Relaxed surfaces of Mo3As (Pm-3n)

Miller indices refer to the conventional cell with roughly a = 4.9 Å. A slab's termination, or an adsorbate's site, needn't be the most stable one. Unless it was free, the lattice is the bulk crystal's, which may come from another functional.

A (110) slab (6 As and 18 Mo atoms), relaxed in RPBE:
24
Lattice="4.9838 0 0 0 7.0482 0 0 0 25.1523" pbc="T T F"
As 2.492 6.969 7.393
Mo 0 6.512 8.232
Mo 2.492 4.288 8.326
Mo 1.272 1.751 9.205
Mo 3.712 1.751 9.205
Mo 0 4.411 9.692
Mo 2.492 6.07 9.908
As 0 6.984 10.846
As 2.492 3.53 10.864
Mo 0 2.693 11.646
Mo 2.492 0.874 11.748
Mo 1.246 5.265 12.576
Mo 3.738 5.265 12.576
Mo 0 0.874 13.405
Mo 2.492 2.693 13.506
As 0 3.53 14.288
As 2.492 6.984 14.306
Mo 0 6.07 15.245
Mo 2.492 4.411 15.461
Mo 1.22 1.751 15.947
Mo 3.763 1.751 15.947
Mo 0 4.288 16.827
Mo 2.492 6.512 16.92
As 0 6.969 17.759

A (110) slab with N added as an adsorbate (12 As, 36 Mo and 1 N atoms), relaxed in RPBE with the first 26 atoms held:
49
Lattice="4.9838 7.0482 0 -4.9838 7.0482 0 0 0 25.1523" pbc="T T F"
As -2.492 6.969 6.143
As 2.492 6.969 6.143
Mo 0 6.512 6.982
Mo 0 13.56 6.982
Mo -2.492 4.288 7.076
Mo 2.492 4.288 7.076
Mo -3.712 8.799 7.955
Mo -1.272 8.799 7.955
Mo 1.272 8.799 7.955
Mo 3.712 8.799 7.955
Mo 0 4.411 8.442
Mo 0 11.46 8.442
Mo -2.492 6.07 8.658
Mo 2.492 6.07 8.658
As -2.492 3.53 9.614
As 2.492 3.53 9.614
As 0 6.984 9.596
As 0 14.033 9.596
Mo 0 2.693 10.396
Mo 0 9.741 10.396
Mo -2.492 7.922 10.498
Mo 2.492 7.922 10.498
Mo -1.246 5.265 11.326
Mo 1.246 5.265 11.326
Mo -1.246 12.313 11.326
Mo 1.246 12.313 11.326
Mo 0 7.919 12.13
Mo 0.001 0.885 12.18
Mo -2.516 9.714 12.281
Mo 2.516 9.715 12.282
As 0 10.573 13.018
As 0.001 3.547 13.073
As -2.502 6.981 13.055
As 2.502 6.981 13.055
Mo 0.001 6.2 13.912
Mo -0.001 13.136 14.023
Mo -2.473 4.425 14.191
Mo 2.476 4.421 14.191
Mo -1.212 8.801 14.695
Mo 1.206 8.808 14.699
Mo -3.739 8.744 14.805
Mo 3.732 8.742 14.806
Mo -0.008 4.267 15.601
Mo -0.006 11.29 15.557
Mo -2.482 6.484 15.681
Mo 2.482 6.485 15.679
N -0.001 2.509 16.241
As 0 6.93 16.507
As -0.001 13.655 16.676

A (110) slab with N added as an adsorbate (12 As, 36 Mo and 1 N atoms), relaxed in RPBE with the first 26 atoms held:
49
Lattice="4.9838 7.0482 0 -4.9838 7.0482 0 0 0 25.1523" pbc="T T F"
As -2.492 6.969 6.143
As 2.492 6.969 6.143
Mo 0 6.512 6.982
Mo 0 13.56 6.982
Mo -2.492 4.288 7.076
Mo 2.492 4.288 7.076
Mo -3.712 8.799 7.955
Mo -1.272 8.799 7.955
Mo 1.272 8.799 7.955
Mo 3.712 8.799 7.955
Mo 0 4.411 8.442
Mo 0 11.46 8.442
Mo -2.492 6.07 8.658
Mo 2.492 6.07 8.658
As -2.492 3.53 9.614
As 2.492 3.53 9.614
As 0 6.984 9.596
As 0 14.033 9.596
Mo 0 2.693 10.396
Mo 0 9.741 10.396
Mo -2.492 7.922 10.498
Mo 2.492 7.922 10.498
Mo -1.246 5.265 11.326
Mo 1.246 5.265 11.326
Mo -1.246 12.313 11.326
Mo 1.246 12.313 11.326
Mo -0.004 0.876 12.17
Mo 0.006 7.924 12.171
Mo -2.491 9.716 12.213
Mo 2.493 9.744 12.244
As -2.491 6.984 13.034
As -0.024 3.588 13.081
As 2.493 7.047 13.105
As 0.026 10.635 13.081
Mo 2.494 4.453 14.04
Mo -2.491 4.495 14.133
Mo 0.015 6.075 14.073
Mo -0.011 13.124 14.072
Mo 1.239 1.752 14.652
Mo -1.22 1.85 14.731
Mo -1.234 8.802 14.652
Mo 1.224 8.897 14.732
Mo -2.49 6.524 15.634
Mo 0.46 4.264 15.686
Mo 2.494 6.581 15.742
Mo -0.451 11.315 15.686
N 2.496 4.534 16.139
As 0.02 0.12 16.498
As -0.016 7.167 16.499

A (110) slab with O added as an adsorbate (12 As, 36 Mo and 1 O atoms), relaxed in RPBE with the first 26 atoms held:
49
Lattice="4.9838 7.0482 0 -4.9838 7.0482 0 0 0 25.1523" pbc="T T F"
As -2.492 6.969 6.143
As 2.492 6.969 6.143
Mo 0 6.512 6.982
Mo 0 13.56 6.982
Mo -2.492 4.288 7.076
Mo 2.492 4.288 7.076
Mo -3.712 8.799 7.955
Mo -1.272 8.799 7.955
Mo 1.272 8.799 7.955
Mo 3.712 8.799 7.955
Mo 0 4.411 8.442
Mo 0 11.46 8.442
Mo -2.492 6.07 8.658
Mo 2.492 6.07 8.658
As -2.492 3.53 9.614
As 2.492 3.53 9.614
As 0 6.984 9.596
As 0 14.033 9.596
Mo 0 2.693 10.396
Mo 0 9.741 10.396
Mo -2.492 7.922 10.498
Mo 2.492 7.922 10.498
Mo -1.246 5.265 11.326
Mo 1.246 5.265 11.326
Mo -1.246 12.313 11.326
Mo 1.246 12.313 11.326
Mo -0.001 0.892 12.152
Mo -0.001 7.879 12.192
Mo -2.5 9.728 12.241
Mo 2.499 9.728 12.241
As -0.001 10.564 13.031
As 0 3.593 13.078
As -2.475 6.984 13.053
As 2.474 6.983 13.054
Mo 0 13.085 13.96
Mo 0 6.044 14.083
Mo -2.467 4.416 14.177
Mo 2.466 4.415 14.177
Mo 1.221 1.725 14.685
Mo -1.227 8.833 14.688
Mo 1.226 8.833 14.689
Mo 3.761 8.773 14.686
Mo 0.004 11.37 15.577
Mo -2.456 6.519 15.651
Mo 2.454 6.52 15.651
Mo 0.001 4.001 15.84
As -0.001 7.178 16.466
As -0.001 14.004 16.48
O 0.005 3.964 17.546

A (110) slab with O added as an adsorbate (12 As, 36 Mo and 1 O atoms), relaxed in RPBE with the first 26 atoms held:
49
Lattice="4.9838 7.0482 0 -4.9838 7.0482 0 0 0 25.1523" pbc="T T F"
As -2.492 6.969 6.143
As 2.492 6.969 6.143
Mo 0 6.512 6.982
Mo 0 13.56 6.982
Mo -2.492 4.288 7.076
Mo 2.492 4.288 7.076
Mo -3.712 8.799 7.955
Mo -1.272 8.799 7.955
Mo 1.272 8.799 7.955
Mo 3.712 8.799 7.955
Mo 0 4.411 8.442
Mo 0 11.46 8.442
Mo -2.492 6.07 8.658
Mo 2.492 6.07 8.658
As -2.492 3.53 9.614
As 2.492 3.53 9.614
As 0 6.984 9.596
As 0 14.033 9.596
Mo 0 2.693 10.396
Mo 0 9.741 10.396
Mo -2.492 7.922 10.498
Mo 2.492 7.922 10.498
Mo -1.246 5.265 11.326
Mo 1.246 5.265 11.326
Mo -1.246 12.313 11.326
Mo 1.246 12.313 11.326
Mo 0.016 0.836 12.19
Mo -0.011 7.935 12.155
Mo 2.491 9.709 12.208
Mo -2.483 9.759 12.24
As 0.039 3.525 13.014
As -2.516 7.025 13.083
As 2.512 6.976 13.051
As -0.029 10.621 13.084
Mo -0.039 6.059 13.975
Mo -2.487 4.449 14.071
Mo -0.012 13.075 14.145
Mo 2.518 4.435 14.207
Mo -1.228 1.839 14.638
Mo -3.697 8.791 14.694
Mo -1.227 8.758 14.707
Mo 1.238 8.8 14.664
Mo 0.028 4.286 15.551
Mo 2.479 6.582 15.634
Mo -2.627 6.234 15.805
Mo 0.457 11.185 15.771
As -0.121 0.307 16.457
As -0.05 6.942 16.483
O 1.468 11.931 17.14

A (110) slab (12 As and 36 Mo atoms), relaxed in RPBE with the first 26 atoms held:
48
Lattice="4.9838 7.0482 0 -4.9838 7.0482 0 0 0 25.1523" pbc="T T F"
As -2.492 6.969 6.143
As 2.492 6.969 6.143
Mo 0 6.512 6.982
Mo 0 13.56 6.982
Mo -2.492 4.288 7.076
Mo 2.492 4.288 7.076
Mo -3.712 8.799 7.955
Mo -1.272 8.799 7.955
Mo 1.272 8.799 7.955
Mo 3.712 8.799 7.955
Mo 0 4.411 8.442
Mo 0 11.46 8.442
Mo -2.492 6.07 8.658
Mo 2.492 6.07 8.658
As -2.492 3.53 9.614
As 2.492 3.53 9.614
As 0 6.984 9.596
As 0 14.033 9.596
Mo 0 2.693 10.396
Mo 0 9.741 10.396
Mo -2.492 7.922 10.498
Mo 2.492 7.922 10.498
Mo -1.246 5.265 11.326
Mo 1.246 5.265 11.326
Mo -1.246 12.313 11.326
Mo 1.246 12.313 11.326
Mo 0 0.875 12.152
Mo 0 7.922 12.154
Mo -2.491 9.738 12.261
Mo 2.491 9.738 12.261
As 0.001 3.531 13.04
As 0.001 10.58 13.039
As -2.492 6.986 13.057
As 2.493 6.987 13.057
Mo 0.001 6.068 13.993
Mo 0 13.119 13.992
Mo -2.493 4.412 14.213
Mo 2.494 4.412 14.214
Mo -1.217 1.757 14.701
Mo 1.217 1.753 14.697
Mo -1.218 8.803 14.701
Mo 1.216 8.799 14.697
Mo 0.002 4.29 15.578
Mo 0.002 11.339 15.578
Mo -2.49 6.514 15.669
Mo 2.495 6.514 15.668
As 0.002 6.977 16.505
As 0.003 14.023 16.505

A (100) slab (8 As and 24 Mo atoms), relaxed in RPBE:
32
Lattice="7.0482 0 0 0 7.0482 0 0 0 24.5477" pbc="T T F"
Mo 1.762 1.762 7.664
As 3.596 3.596 8.345
As 6.977 6.977 8.345
Mo 4.38 0.937 8.737
Mo 6.192 2.588 8.737
Mo 0.937 4.38 8.737
Mo 2.588 6.192 8.737
Mo 5.286 5.286 9.47
Mo 1.762 1.762 9.926
Mo 6.18 0.861 11.021
Mo 4.392 2.663 11.021
Mo 2.663 4.392 11.021
Mo 0.861 6.18 11.021
As 7.045 3.528 11.084
As 3.528 7.045 11.084
Mo 5.286 5.286 12.017
Mo 1.762 1.762 12.531
As 0.004 0.004 13.464
Mo 4.385 0.868 13.526
Mo 6.187 2.656 13.526
As 3.52 3.52 13.464
Mo 0.868 4.385 13.526
Mo 2.656 6.187 13.526
Mo 5.286 5.286 14.622
Mo 1.762 1.762 15.078
Mo 6.112 0.856 15.811
Mo 4.461 2.668 15.811
Mo 2.668 4.461 15.811
Mo 0.856 6.112 15.811
As 3.453 0.071 16.203
As 0.071 3.453 16.203
Mo 5.286 5.286 16.884

A (100) slab with N added as an adsorbate (8 As, 24 Mo and 1 N atoms), relaxed in RPBE with the first 17 atoms held:
33
Lattice="7.0482 0 0 0 7.0482 0 0 0 24.5477" pbc="T T F"
Mo 1.762 1.762 6.414
As 3.596 3.596 7.095
As 6.977 6.977 7.095
Mo 4.38 0.937 7.487
Mo 6.192 2.588 7.487
Mo 0.937 4.38 7.487
Mo 2.588 6.192 7.487
Mo 5.286 5.286 8.22
Mo 1.762 1.762 8.676
Mo 6.18 0.861 9.771
Mo 4.392 2.663 9.771
As 7.045 3.528 9.834
Mo 2.663 4.392 9.771
Mo 0.861 6.18 9.771
As 3.528 7.045 9.834
Mo 5.286 5.286 10.767
Mo 1.762 1.762 11.281
As 3.538 3.538 12.201
As 0.014 0.013 12.264
Mo 4.374 0.855 12.275
Mo 6.163 2.657 12.256
Mo 0.855 4.374 12.275
Mo 2.657 6.163 12.256
Mo 5.304 5.303 13.405
Mo 1.768 1.768 13.812
Mo 4.451 2.695 14.541
Mo 2.695 4.451 14.539
Mo 6.057 0.856 14.629
Mo 0.856 6.056 14.629
As 3.42 0.041 14.898
As 0.041 3.42 14.899
Mo 5.33 5.33 15.733
N 6.694 6.694 16.111

A (100) slab with O added as an adsorbate (8 As, 24 Mo and 1 O atoms), relaxed in RPBE with the first 17 atoms held:
33
Lattice="7.0482 0 0 0 7.0482 0 0 0 24.5477" pbc="T T F"
Mo 1.762 1.762 6.414
As 3.596 3.596 7.095
As 6.977 6.977 7.095
Mo 4.38 0.937 7.487
Mo 6.192 2.588 7.487
Mo 0.937 4.38 7.487
Mo 2.588 6.192 7.487
Mo 5.286 5.286 8.22
Mo 1.762 1.762 8.676
Mo 6.18 0.861 9.771
Mo 4.392 2.663 9.771
As 7.045 3.528 9.834
Mo 2.663 4.392 9.771
Mo 0.861 6.18 9.771
As 3.528 7.045 9.834
Mo 5.286 5.286 10.767
Mo 1.762 1.762 11.281
As 3.533 3.532 12.212
As 0.008 0.008 12.268
Mo 4.379 0.869 12.27
Mo 6.176 2.644 12.269
Mo 0.869 4.378 12.269
Mo 2.644 6.176 12.269
Mo 5.286 5.287 13.392
Mo 1.771 1.772 13.819
Mo 6.056 0.875 14.619
Mo 4.446 2.663 14.559
Mo 2.663 4.445 14.559
Mo 0.875 6.055 14.618
As 3.415 0.043 14.91
As 0.043 3.415 14.91
Mo 5.329 5.329 15.657
O 6.748 6.749 16.185
